Relaxed structures: P63/mmc Hf(0001) on P-43m Cu3VS4(110)

14 cells of Hf(0001) on 3 of Cu3VS4(110), with [1-100] along [001]; the film is strained by +1.7% and −3.1% in the plane and +0.1% along its normal. The learned potential PET-MAD placed the film on the substrate, for up to three pairs of terminations. DFT then relaxed up to 6 Å on each side of the interface, with the rest of the substrate held and the rest of the film rigid, and the same atoms of each slab alone.

The interface (Cu54Hf70S72V18), relaxed in r2SCAN+rVV10:
214
Lattice="5.3421 0 0 0 22.6648 0 0 0 48" pbc="T T F"
S 3.956 0.12 7.435
S 3.956 7.675 7.435
S 3.956 15.23 7.435
Cu 2.902 1.986 7.797
Cu 2.902 9.541 7.797
Cu 2.902 17.096 7.797
Cu 0 0.023 9.246
S 1.426 5.793 9.207
V 2.669 7.538 9.241
Cu 0 7.578 9.246
S 1.426 13.348 9.207
Cu 0 15.133 9.246
V 2.669 15.093 9.241
S 1.426 20.902 9.207
V 2.669 22.648 9.241
S 1.362 1.861 9.329
S 1.362 9.416 9.329
S 1.362 16.971 9.329
S 3.94 7.523 11.046
S 3.94 15.078 11.046
S 3.94 22.633 11.046
Cu 2.628 5.657 11.135
Cu 2.628 13.212 11.135
Cu 2.628 20.767 11.135
Cu 2.695 1.869 11.173
Cu 2.695 9.424 11.173
Cu 2.695 16.979 11.173
S 3.943 3.78 11.251
S 3.943 11.335 11.251
S 3.943 18.89 11.251
S 1.397 1.975 13.05
Cu 0 3.777 13.05
V 2.671 3.777 13.05
S 1.397 5.58 13.05
S 1.397 9.53 13.05
Cu 0 11.332 13.05
V 2.671 11.332 13.05
S 1.397 13.134 13.05
S 1.397 17.085 13.05
Cu 0 18.887 13.05
V 2.671 18.887 13.05
S 1.397 20.689 13.05
Cu 2.671 1.889 14.938
S 3.945 3.777 14.852
Cu 2.671 5.666 14.938
Cu 2.671 9.444 14.938
S 3.945 11.332 14.852
Cu 2.671 13.221 14.938
Cu 2.671 16.999 14.938
S 3.945 18.887 14.852
Cu 2.671 20.776 14.938
S 3.945 0 15.025
S 3.945 7.555 15.025
S 3.945 15.11 15.025
Cu 0 0 16.827
V 2.671 0 16.827
S 1.397 1.802 16.827
S 1.397 5.753 16.827
Cu 0 7.555 16.827
V 2.671 7.555 16.827
S 1.397 9.357 16.827
S 1.397 13.308 16.827
Cu 0 15.11 16.827
V 2.671 15.11 16.827
S 1.397 16.912 16.827
S 1.397 20.863 16.827
S 3.945 0 18.629
S 3.945 7.555 18.629
S 3.945 15.11 18.629
Cu 2.671 1.889 18.716
Cu 2.671 5.666 18.716
Cu 2.671 9.444 18.716
Cu 2.671 13.221 18.716
Cu 2.671 16.999 18.716
Cu 2.671 20.776 18.716
S 3.945 3.777 18.803
S 3.945 11.332 18.803
S 3.945 18.887 18.803
S 1.397 1.975 20.605
Cu 0 3.777 20.605
V 2.671 3.777 20.605
S 1.397 5.58 20.605
S 1.397 9.53 20.605
Cu 0 11.332 20.605
V 2.671 11.332 20.605
S 1.397 13.134 20.605
S 1.397 17.085 20.605
Cu 0 18.887 20.605
V 2.671 18.887 20.605
S 1.397 20.689 20.605
S 3.945 3.777 22.407
S 3.945 11.332 22.407
S 3.945 18.887 22.407
Cu 2.671 1.889 22.493
Cu 2.671 5.666 22.493
Cu 2.671 9.444 22.493
Cu 2.671 13.221 22.493
Cu 2.671 16.999 22.493
Cu 2.671 20.776 22.493
S 3.945 0 22.58
S 3.945 7.555 22.58
S 3.945 15.11 22.58
V 2.637 0.014 24.346
Cu 0.059 7.573 24.338
S 1.337 20.878 24.336
Cu 5.313 0.023 24.375
S 1.355 1.815 24.352
S 1.408 5.742 24.383
V 2.722 7.52 24.414
S 1.424 13.263 24.359
V 2.655 15.089 24.392
Cu 5.332 15.071 24.398
S 1.372 16.882 24.41
S 1.496 9.343 24.504
S 4.145 3.744 25.848
S 4.086 18.856 25.929
Cu 2.976 12.932 26.036
Cu 2.746 20.712 26.021
Cu 2.722 1.961 26.1
S 3.952 0.003 26.186
Cu 2.754 5.522 26.165
S 4.088 7.414 26.191
S 3.891 15.096 26.24
Cu 2.688 17.105 26.262
Cu 2.842 9.321 26.367
Cu 0.93 3.688 26.538
S 4.226 11.076 26.49
Cu 0.88 19.128 26.586
S 1.387 12.987 27.704
V 3.216 3.659 27.944
V 3.159 19.273 28.023
Cu 4.95 7.107 28.35
V 2.854 11.304 28.309
Cu 2.239 15.174 28.334
Cu 4.895 0.256 28.383
Cu 0.147 11.126 28.506
S 2.367 5.518 28.732
S 2.305 8.969 28.672
S 2.362 1.848 28.828
S 5.231 3.656 28.819
S 5.247 19.494 28.783
S 2.413 21.281 28.766
S 2.367 17.414 28.896
S 4.07 13.217 29.073
Hf 1.391 13.231 30.224
Hf 1.435 7.056 30.442
Hf 1.483 0.238 30.473
Hf 4.253 1.965 30.502
Hf 4.238 5.349 30.453
Hf 4.143 8.636 30.48
Hf 4.261 21.262 30.494
Hf 1.606 3.674 30.565
Hf 4.216 18.053 30.6
Hf 1.599 19.621 30.589
Hf 4.056 14.985 30.725
Hf 1.468 10.214 30.757
Hf 1.406 16.345 30.865
Hf 4.093 11.637 30.964
Hf 3.384 0.336 32.975
Hf 0.744 1.957 33.03
Hf 3.429 3.62 33.017
Hf 0.694 5.26 33.02
Hf 3.307 6.835 32.956
Hf 0.599 8.432 33.042
Hf 0.713 21.384 33.042
Hf 3.193 13.419 33.133
Hf 0.552 14.769 33.13
Hf 0.662 18.188 33.12
Hf 3.372 19.775 33.073
Hf 3.305 9.925 33.192
Hf 0.729 11.707 33.167
Hf 3.37 16.572 33.166
Hf 1.478 0.345 35.613
Hf 4.149 1.964 35.613
Hf 1.478 3.582 35.613
Hf 4.149 5.201 35.613
Hf 1.478 6.82 35.613
Hf 4.149 8.439 35.613
Hf 1.478 10.058 35.613
Hf 4.149 11.677 35.613
Hf 1.478 13.296 35.613
Hf 4.149 14.915 35.613
Hf 1.478 16.534 35.613
Hf 4.149 18.153 35.613
Hf 1.478 19.771 35.613
Hf 4.149 21.39 35.613
Hf 3.325 0.339 38.176
Hf 0.654 1.958 38.176
Hf 3.325 3.577 38.176
Hf 0.654 5.195 38.176
Hf 3.325 6.814 38.176
Hf 0.654 8.433 38.176
Hf 3.325 10.052 38.176
Hf 0.654 11.671 38.176
Hf 3.325 13.29 38.176
Hf 0.654 14.909 38.176
Hf 3.325 16.528 38.176
Hf 0.654 18.147 38.176
Hf 3.325 19.766 38.176
Hf 0.654 21.385 38.176
Hf 1.478 0.339 40.602
Hf 4.149 1.958 40.602
Hf 1.478 3.577 40.602
Hf 4.149 5.196 40.602
Hf 1.478 6.815 40.602
Hf 4.149 8.434 40.602
Hf 1.478 10.053 40.602
Hf 4.149 11.672 40.602
Hf 1.478 13.29 40.602
Hf 4.149 14.909 40.602
Hf 1.478 16.528 40.602
Hf 4.149 18.147 40.602
Hf 1.478 19.766 40.602
Hf 4.149 21.385 40.602

The strained slab of P63/mmc Hf(0001) alone (Hf70), relaxed in r2SCAN+rVV10:
70
Lattice="5.3421 0 0 0 22.6648 0 0 0 23.04" pbc="T T F"
Hf 1.658 0.332 6.576
Hf 4.33 1.951 6.576
Hf 1.658 3.569 6.576
Hf 4.329 5.189 6.576
Hf 1.659 6.808 6.576
Hf 4.329 8.426 6.576
Hf 1.658 10.045 6.576
Hf 4.329 11.665 6.575
Hf 1.659 13.283 6.575
Hf 4.329 14.902 6.576
Hf 1.658 16.521 6.576
Hf 4.329 18.14 6.576
Hf 1.658 19.759 6.576
Hf 4.33 21.377 6.576
Hf 3.504 0.332 8.945
Hf 0.833 1.95 8.946
Hf 3.504 3.57 8.945
Hf 0.833 5.188 8.945
Hf 3.504 6.807 8.946
Hf 0.833 8.426 8.946
Hf 3.504 10.045 8.945
Hf 0.832 11.664 8.945
Hf 3.504 13.283 8.946
Hf 0.833 14.902 8.945
Hf 3.504 16.521 8.945
Hf 0.833 18.14 8.945
Hf 3.504 19.758 8.946
Hf 0.833 21.377 8.946
Hf 1.63 0.334 11.522
Hf 4.301 1.953 11.522
Hf 1.63 3.571 11.522
Hf 4.301 5.19 11.522
Hf 1.63 6.809 11.522
Hf 4.301 8.428 11.522
Hf 1.63 10.047 11.522
Hf 4.301 11.666 11.522
Hf 1.63 13.285 11.522
Hf 4.301 14.904 11.522
Hf 1.63 16.523 11.522
Hf 4.301 18.142 11.522
Hf 1.63 19.761 11.522
Hf 4.301 21.379 11.522
Hf 3.476 0.328 14.085
Hf 0.805 1.947 14.085
Hf 3.476 3.566 14.085
Hf 0.805 5.184 14.085
Hf 3.476 6.803 14.085
Hf 0.805 8.422 14.085
Hf 3.476 10.041 14.085
Hf 0.805 11.66 14.085
Hf 3.476 13.279 14.085
Hf 0.805 14.898 14.085
Hf 3.476 16.517 14.085
Hf 0.805 18.136 14.085
Hf 3.476 19.755 14.085
Hf 0.805 21.373 14.085
Hf 1.629 0.328 16.51
Hf 4.3 1.947 16.51
Hf 1.629 3.566 16.51
Hf 4.3 5.185 16.51
Hf 1.629 6.804 16.51
Hf 4.3 8.423 16.51
Hf 1.629 10.042 16.51
Hf 4.3 11.661 16.51
Hf 1.629 13.28 16.51
Hf 4.3 14.898 16.51
Hf 1.629 16.517 16.51
Hf 4.3 18.136 16.51
Hf 1.629 19.755 16.51
Hf 4.3 21.374 16.51
